Relaxed structures from a DFT study of AsH3 adsorbed on β-Si3N4(0001) with 6.0 OH and 6.0 NH per nm²

They can include metastable forms and reference structures, such as a clean host or a free molecule. Learned potentials proposed many of the starting structures, and made any amorphous part.

A slab (AsH39N60O9Si45), relaxed in r2SCAN+rVV10 with the first 60 atoms held:
154
Lattice="13.1581 0 0 -6.5791 11.3953 0 0 0 25" pbc="T T F"
H 10.907 0.976 5
H 6.859 1.361 5
H 1.971 1.461 5
H 4.328 4.775 5
H 0.28 5.159 5
H 8.55 5.26 5
H -2.251 8.573 5
H 6.859 8.957 5
H 1.971 9.058 5
H 4.546 1.866 5.36
H -0.657 2.727 5.36
H 9.268 3.005 5.359
H -2.033 5.664 5.36
H 5.922 6.525 5.36
H 2.689 6.803 5.359
H 4.546 9.463 5.36
H -0.657 10.323 5.36
H -3.89 10.602 5.359
N 8.772 0 6.197
Si 10.487 0.212 6.197
Si 7.731 1.379 6.197
Si 1.52 2.207 6.197
N -0.203 2.392 6.197
N 4.609 2.426 6.197
N 8.752 2.779 6.197
N 2.193 3.798 6.197
Si 3.908 4.011 6.197
Si 1.152 5.177 6.197
Si 8.099 6.006 6.197
N -1.97 6.225 6.197
N 6.376 6.191 6.197
N 2.173 6.577 6.197
N -4.386 7.597 6.197
Si -2.672 7.809 6.197
Si 7.731 8.975 6.197
Si 1.52 9.804 6.197
N -0.203 9.989 6.197
N 4.609 10.023 6.197
N -4.406 10.375 6.197
N 4.386 0 7.649
N 10.985 1.02 7.649
N 1.97 1.372 7.649
N 6.782 1.406 7.649
Si 5.059 1.591 7.649
Si -1.152 2.42 7.649
Si 9.251 3.586 7.649
N -2.193 3.799 7.649
N 4.406 4.818 7.649
N 0.203 5.205 7.649
N 8.549 5.171 7.649
Si -1.52 5.389 7.649
Si 5.427 6.218 7.649
Si 2.672 7.384 7.649
N 4.386 7.597 7.649
N -2.173 8.617 7.649
N 1.97 8.969 7.649
N 6.782 9.003 7.649
Si 5.059 9.188 7.649
Si -1.152 10.017 7.649
Si -3.908 11.183 7.649
N 8.772 -0.001 9.12
Si 10.492 0.197 9.098
Si 7.739 1.39 9.099
Si 1.505 2.209 9.099
N -0.22 2.396 9.098
N 4.614 2.408 9.101
N 8.764 2.791 9.098
N 2.194 3.798 9.12
Si 3.914 3.996 9.099
Si 1.162 5.19 9.098
Si 8.082 6.009 9.098
N -1.965 6.208 9.098
N 6.357 6.196 9.101
N 2.187 6.591 9.101
N -4.386 7.598 9.12
Si -2.666 7.796 9.099
Si 7.74 8.989 9.099
Si 1.504 9.806 9.099
N -0.222 9.993 9.101
N 4.614 10.004 9.101
N -4.394 10.389 9.101
N 10.996 0.993 10.548
N 0.221 5.228 10.548
N 8.519 5.175 10.548
N 1.94 1.377 10.553
N 6.801 1.43 10.553
Si 5.08 1.586 10.565
Si -1.168 2.405 10.558
Si 9.246 3.607 10.558
N -2.193 3.798 10.65
N 4.416 4.79 10.552
Si -1.499 5.383 10.558
Si 5.413 6.202 10.565
Si 2.664 7.405 10.565
N -2.163 8.589 10.553
N 1.94 8.974 10.552
N 6.802 9.026 10.552
Si 5.081 9.184 10.565
Si -1.166 10.002 10.565
Si -3.914 11.203 10.565
N 4.386 0 10.656
N 4.386 7.597 10.664
Si 10.472 0.222 12.017
Si 7.74 1.366 12.016
Si 1.526 2.221 12.016
N -0.175 2.429 11.963
N 4.566 2.439 11.972
N 8.77 2.735 11.963
Si 3.889 4.015 12.019
Si 1.151 5.159 12.017
Si 8.114 6.014 12.017
N -2.017 6.231 11.963
N 6.411 6.217 11.971
N 2.178 6.533 11.971
Si -2.687 7.808 12.016
Si 7.737 8.957 12.019
Si 1.533 9.818 12.019
N -0.171 10.02 11.972
N 4.569 10.041 11.971
N -4.396 10.332 11.972
N 8.774 0.002 12.145
N 2.19 3.799 12.145
N -4.385 7.594 12.145
H 4.13 1.808 12.646
H 9.539 2.647 12.627
H -0.483 3.139 12.627
H -2.477 5.609 12.627
H 2.947 6.442 12.635
H 6.106 6.928 12.635
H 4.105 9.421 12.635
H -3.631 10.269 12.646
H -0.499 10.713 12.646
H 1.847 0.44 13.245
H 6.036 1.977 13.247
H -0.557 5.76 13.25
H -1.304 8.976 13.243
O 10.929 1.091 13.32
O 2.011 1.393 13.333
O 6.78 1.359 13.334
H 11.846 1.4 13.25
H 8.448 4.235 13.25
O 4.345 4.883 13.324
O 0.17 5.121 13.32
H 5.263 5.191 13.255
O 8.638 5.184 13.32
H 1.864 8.04 13.254
O -2.211 8.642 13.333
O 6.757 8.919 13.324
O 2.056 8.989 13.323
H 6.031 9.559 13.254
As -2.198 11.383 15.052
H 4.515 1.235 15.9
H -1.183 10.614 15.871
H -3.369 10.859 15.855

A slab (AsH39N60O9Si45), relaxed in r2SCAN+rVV10 with the first 60 atoms held:
154
Lattice="13.1581 0 0 -6.5791 11.3953 0 0 0 25" pbc="T T F"
H 10.907 0.976 5
H 6.859 1.361 5
H 1.971 1.461 5
H 4.328 4.775 5
H 0.28 5.159 5
H 8.55 5.26 5
H -2.251 8.573 5
H 6.859 8.957 5
H 1.971 9.058 5
H 4.546 1.866 5.36
H -0.657 2.727 5.36
H 9.268 3.005 5.359
H -2.033 5.664 5.36
H 5.922 6.525 5.36
H 2.689 6.803 5.359
H 4.546 9.463 5.36
H -0.657 10.323 5.36
H -3.89 10.602 5.359
N 8.772 0 6.197
Si 10.487 0.212 6.197
Si 7.731 1.379 6.197
Si 1.52 2.207 6.197
N -0.203 2.392 6.197
N 4.609 2.426 6.197
N 8.752 2.779 6.197
N 2.193 3.798 6.197
Si 3.908 4.011 6.197
Si 1.152 5.177 6.197
Si 8.099 6.006 6.197
N -1.97 6.225 6.197
N 6.376 6.191 6.197
N 2.173 6.577 6.197
N -4.386 7.597 6.197
Si -2.672 7.809 6.197
Si 7.731 8.975 6.197
Si 1.52 9.804 6.197
N -0.203 9.989 6.197
N 4.609 10.023 6.197
N -4.406 10.375 6.197
N 4.386 0 7.649
N 10.985 1.02 7.649
N 1.97 1.372 7.649
N 6.782 1.406 7.649
Si 5.059 1.591 7.649
Si -1.152 2.42 7.649
Si 9.251 3.586 7.649
N -2.193 3.799 7.649
N 4.406 4.818 7.649
N 0.203 5.205 7.649
N 8.549 5.171 7.649
Si -1.52 5.389 7.649
Si 5.427 6.218 7.649
Si 2.672 7.384 7.649
N 4.386 7.597 7.649
N -2.173 8.617 7.649
N 1.97 8.969 7.649
N 6.782 9.003 7.649
Si 5.059 9.188 7.649
Si -1.152 10.017 7.649
Si -3.908 11.183 7.649
N 8.772 0.001 9.12
Si 10.492 0.199 9.099
Si 7.74 1.392 9.099
Si 1.504 2.209 9.099
N -0.222 2.396 9.101
N 4.614 2.407 9.101
N 8.765 2.792 9.101
N 2.193 3.798 9.12
Si 3.913 3.995 9.098
Si 1.16 5.189 9.099
Si 8.084 6.008 9.099
N -1.965 6.207 9.101
N 6.359 6.195 9.098
N 2.185 6.589 9.098
N -4.386 7.597 9.12
Si -2.665 7.795 9.099
Si 7.741 8.988 9.098
Si 1.503 9.807 9.098
N -0.222 9.994 9.101
N 4.614 10.007 9.098
N -4.392 10.389 9.101
N 4.417 4.791 10.548
N 1.94 8.973 10.548
N 6.8 9.027 10.548
N 10.996 0.992 10.553
N 1.94 1.378 10.552
N 6.802 1.429 10.552
Si 5.081 1.587 10.565
Si -1.166 2.405 10.565
Si 9.245 3.606 10.565
N 0.222 5.228 10.553
N 8.519 5.175 10.553
Si -1.499 5.385 10.565
Si 5.411 6.204 10.558
Si 2.667 7.405 10.558
N -2.163 8.588 10.552
Si 5.08 9.181 10.558
Si -1.166 10 10.565
Si -3.915 11.203 10.565
N 4.386 0 10.664
N -2.193 3.798 10.656
N 4.386 7.597 10.65
Si 10.471 0.211 12.016
Si 7.737 1.36 12.019
Si 1.533 2.221 12.019
N -0.171 2.423 11.972
N 4.569 2.444 11.971
N 8.762 2.735 11.972
Si 3.893 4.021 12.017
Si 1.161 5.165 12.017
Si 8.105 6.02 12.016
N -2.013 6.238 11.972
N 6.404 6.228 11.963
N 2.191 6.534 11.963
Si -2.69 7.813 12.019
Si 7.73 8.958 12.017
Si 1.535 9.812 12.017
N -0.168 10.015 11.971
N 4.563 10.029 11.963
N -4.401 10.332 11.971
N 2.195 3.8 12.145
N 8.769 7.597 12.145
N 2.194 11.393 12.145
H 4.106 1.824 12.635
H 9.527 2.673 12.646
H -0.499 3.116 12.646
H -2.449 5.607 12.647
H 2.959 6.446 12.627
H 6.096 6.937 12.627
H 4.102 9.408 12.627
H -3.632 10.24 12.635
H -0.473 10.726 12.635
H 11.854 1.379 13.244
H 8.426 4.239 13.246
H -0.542 5.777 13.246
H 1.869 8.033 13.25
H 1.865 0.443 13.254
O 10.946 1.046 13.333
O 6.757 1.322 13.324
O 2.056 1.392 13.323
H 6.031 1.962 13.255
O 4.35 4.889 13.32
O 0.201 5.158 13.334
H 5.267 5.199 13.251
O 8.591 5.192 13.334
O -2.234 8.681 13.324
O 6.749 8.919 13.32
H -1.316 8.99 13.255
O 2.059 8.982 13.32
H 6.022 9.559 13.25
As 10.966 3.793 15.054
H -1.169 3.031 15.869
H 9.804 3.275 15.874
H -2.05 5.046 15.89

A slab (AsH39N60O9Si45), relaxed in r2SCAN+rVV10 with the first 60 atoms held:
154
Lattice="13.1581 0 0 -6.5791 11.3953 0 0 0 25" pbc="T T F"
H 10.907 0.976 5
H 6.859 1.361 5
H 1.971 1.461 5
H 4.328 4.775 5
H 0.28 5.159 5
H 8.55 5.26 5
H -2.251 8.573 5
H 6.859 8.957 5
H 1.971 9.058 5
H 4.546 1.866 5.36
H -0.657 2.727 5.36
H 9.268 3.005 5.359
H -2.033 5.664 5.36
H 5.922 6.525 5.36
H 2.689 6.803 5.359
H 4.546 9.463 5.36
H -0.657 10.323 5.36
H -3.89 10.602 5.359
N 8.772 0 6.197
Si 10.487 0.212 6.197
Si 7.731 1.379 6.197
Si 1.52 2.207 6.197
N -0.203 2.392 6.197
N 4.609 2.426 6.197
N 8.752 2.779 6.197
N 2.193 3.798 6.197
Si 3.908 4.011 6.197
Si 1.152 5.177 6.197
Si 8.099 6.006 6.197
N -1.97 6.225 6.197
N 6.376 6.191 6.197
N 2.173 6.577 6.197
N -4.386 7.597 6.197
Si -2.672 7.809 6.197
Si 7.731 8.975 6.197
Si 1.52 9.804 6.197
N -0.203 9.989 6.197
N 4.609 10.023 6.197
N -4.406 10.375 6.197
N 4.386 0 7.649
N 10.985 1.02 7.649
N 1.97 1.372 7.649
N 6.782 1.406 7.649
Si 5.059 1.591 7.649
Si -1.152 2.42 7.649
Si 9.251 3.586 7.649
N -2.193 3.799 7.649
N 4.406 4.818 7.649
N 0.203 5.205 7.649
N 8.549 5.171 7.649
Si -1.52 5.389 7.649
Si 5.427 6.218 7.649
Si 2.672 7.384 7.649
N 4.386 7.597 7.649
N -2.173 8.617 7.649
N 1.97 8.969 7.649
N 6.782 9.003 7.649
Si 5.059 9.188 7.649
Si -1.152 10.017 7.649
Si -3.908 11.183 7.649
N 8.772 0 9.119
Si 10.492 0.198 9.098
Si 7.74 1.39 9.098
Si 1.505 2.209 9.099
N -0.221 2.397 9.099
N 4.614 2.408 9.101
N 8.765 2.791 9.098
N 2.193 3.798 9.12
Si 3.913 3.996 9.099
Si 1.161 5.189 9.098
Si 8.083 6.008 9.098
N -1.965 6.208 9.099
N 6.357 6.196 9.1
N 2.187 6.59 9.1
N -4.386 7.597 9.119
Si -2.666 7.796 9.098
Si 7.74 8.988 9.098
Si 1.504 9.806 9.098
N -0.222 9.994 9.101
N 4.613 10.005 9.1
N -4.393 10.389 9.101
N 10.996 0.994 10.548
N 4.415 4.793 10.55
N 0.221 5.228 10.548
N 8.521 5.174 10.548
N 1.943 8.973 10.55
N 1.941 1.376 10.552
N 6.801 1.429 10.551
Si 5.08 1.588 10.566
Si -1.166 2.406 10.56
Si 9.245 3.606 10.56
Si -1.5 5.385 10.561
Si 5.414 6.202 10.565
Si 2.665 7.403 10.564
N -2.163 8.591 10.551
N 6.8 9.025 10.55
Si 5.079 9.184 10.564
Si -1.165 10.001 10.566
Si -3.914 11.202 10.566
N 4.386 0 10.665
N -2.193 3.799 10.656
N 4.386 7.597 10.664
Si 10.472 0.223 12.016
Si 7.738 1.362 12.015
Si 1.53 2.22 12.016
N -0.171 2.425 11.965
N 4.57 2.447 11.971
N 8.765 2.735 11.965
Si 3.889 4.021 12.018
Si 1.151 5.158 12.017
Si 8.115 6.014 12.015
N -2.013 6.237 11.966
N 6.412 6.215 11.97
N 2.177 6.533 11.97
Si -2.689 7.813 12.016
Si 7.732 8.954 12.017
Si 1.537 9.816 12.017
N -0.166 10.015 11.97
N 4.57 10.042 11.97
N -4.402 10.331 11.972
N 8.774 0.001 12.142
N 2.191 3.799 12.144
N 8.771 7.595 12.139
H 4.126 1.825 12.646
H 9.532 2.647 12.63
H -0.479 3.135 12.63
H -2.476 5.617 12.63
H 2.946 6.442 12.635
H 6.106 6.924 12.636
H 4.106 9.422 12.635
H -3.639 10.251 12.645
H -0.483 10.71 12.646
H 1.85 0.436 13.242
O 10.927 1.091 13.32
O 6.774 1.339 13.33
O 2.028 1.387 13.327
H 11.845 1.398 13.254
H 6.048 1.98 13.267
H 8.448 4.238 13.255
O 4.34 4.892 13.322
O 0.17 5.118 13.32
H 5.26 5.193 13.262
O 8.642 5.186 13.319
H -0.557 5.758 13.251
H 1.869 8.04 13.256
O -2.24 8.662 13.332
O 6.753 8.914 13.322
H -1.326 8.98 13.288
O 2.063 8.989 13.322
H 6.029 9.556 13.257
H 4.4 0.015 13.99
As 4.38 0.389 15.463
H -3.416 10.907 15.694
H -1.251 10.644 15.786

A slab (AsH39N60O9Si45), relaxed in r2SCAN+rVV10 with the first 60 atoms held:
154
Lattice="13.1581 0 0 -6.5791 11.3953 0 0 0 25" pbc="T T F"
H 10.907 0.976 5
H 6.859 1.361 5
H 1.971 1.461 5
H 4.328 4.775 5
H 0.28 5.159 5
H 8.55 5.26 5
H -2.251 8.573 5
H 6.859 8.957 5
H 1.971 9.058 5
H 4.546 1.866 5.36
H -0.657 2.727 5.36
H 9.268 3.005 5.359
H -2.033 5.664 5.36
H 5.922 6.525 5.36
H 2.689 6.803 5.359
H 4.546 9.463 5.36
H -0.657 10.323 5.36
H -3.89 10.602 5.359
N 8.772 0 6.197
Si 10.487 0.212 6.197
Si 7.731 1.379 6.197
Si 1.52 2.207 6.197
N -0.203 2.392 6.197
N 4.609 2.426 6.197
N 8.752 2.779 6.197
N 2.193 3.798 6.197
Si 3.908 4.011 6.197
Si 1.152 5.177 6.197
Si 8.099 6.006 6.197
N -1.97 6.225 6.197
N 6.376 6.191 6.197
N 2.173 6.577 6.197
N -4.386 7.597 6.197
Si -2.672 7.809 6.197
Si 7.731 8.975 6.197
Si 1.52 9.804 6.197
N -0.203 9.989 6.197
N 4.609 10.023 6.197
N -4.406 10.375 6.197
N 4.386 0 7.649
N 10.985 1.02 7.649
N 1.97 1.372 7.649
N 6.782 1.406 7.649
Si 5.059 1.591 7.649
Si -1.152 2.42 7.649
Si 9.251 3.586 7.649
N -2.193 3.799 7.649
N 4.406 4.818 7.649
N 0.203 5.205 7.649
N 8.549 5.171 7.649
Si -1.52 5.389 7.649
Si 5.427 6.218 7.649
Si 2.672 7.384 7.649
N 4.386 7.597 7.649
N -2.173 8.617 7.649
N 1.97 8.969 7.649
N 6.782 9.003 7.649
Si 5.059 9.188 7.649
Si -1.152 10.017 7.649
Si -3.908 11.183 7.649
N 8.772 0.001 9.119
Si 10.492 0.199 9.099
Si 7.74 1.391 9.098
Si 1.504 2.209 9.099
N -0.222 2.397 9.101
N 4.613 2.408 9.1
N 8.766 2.792 9.101
N 2.193 3.798 9.119
Si 3.913 3.996 9.098
Si 1.16 5.189 9.098
Si 8.084 6.008 9.099
N -1.965 6.207 9.101
N 6.359 6.195 9.099
N 2.186 6.589 9.098
N -4.386 7.597 9.12
Si -2.665 7.795 9.098
Si 7.74 8.988 9.098
Si 1.504 9.807 9.098
N -0.222 9.994 9.1
N 4.614 10.007 9.099
N -4.393 10.389 9.1
N 6.8 1.428 10.55
N 4.417 4.792 10.548
N -2.165 8.591 10.55
N 1.941 8.972 10.548
N 6.8 9.026 10.548
N 10.995 0.994 10.551
N 1.943 1.377 10.55
Si 5.079 1.587 10.564
Si -1.165 2.404 10.566
Si 9.244 3.605 10.566
N 0.222 5.227 10.551
N 8.52 5.175 10.552
Si -1.5 5.386 10.566
Si 5.412 6.204 10.56
Si 2.666 7.405 10.56
Si 5.079 9.184 10.561
Si -1.166 10.001 10.564
Si -3.914 11.202 10.564
N 4.386 0 10.664
N -2.193 3.799 10.665
N 4.386 7.598 10.656
Si 10.47 0.217 12.016
Si 7.732 1.358 12.017
Si 1.537 2.219 12.017
N -0.166 2.418 11.97
N 4.569 2.445 11.97
N 8.757 2.734 11.972
Si 3.893 4.021 12.016
Si 1.159 5.161 12.015
Si 8.109 6.018 12.016
N -2.009 6.245 11.97
N 6.407 6.224 11.965
N 2.186 6.533 11.965
Si -2.691 7.819 12.018
Si 7.73 8.957 12.017
Si 1.536 9.812 12.015
N -0.168 10.013 11.97
N 4.566 10.036 11.966
N -4.402 10.331 11.97
N 2.195 3.799 12.143
N 8.77 7.597 12.144
N 2.192 11.393 12.139
H 4.107 1.825 12.635
H 9.521 2.651 12.644
H -0.484 3.113 12.646
H -2.453 5.624 12.646
H 2.954 6.445 12.63
H 6.1 6.934 12.63
H 4.104 9.415 12.631
H -3.634 10.241 12.635
H -0.474 10.722 12.636
H 8.43 4.235 13.242
H 1.868 0.443 13.257
O 10.918 1.067 13.332
O 6.753 1.316 13.322
O 2.062 1.392 13.322
H 11.832 1.384 13.288
H 6.029 1.959 13.257
O 4.348 4.89 13.32
O 0.194 5.139 13.329
H 5.265 5.198 13.253
O 8.608 5.186 13.327
H -0.532 5.78 13.264
H 1.868 8.037 13.255
O -2.24 8.689 13.322
O 6.749 8.917 13.32
H -1.319 8.991 13.262
O 2.062 8.985 13.32
H 6.024 9.558 13.252
H -2.189 3.822 13.983
As -2.169 4.191 15.457
H -1.189 3.069 15.749
H 9.797 3.29 15.722
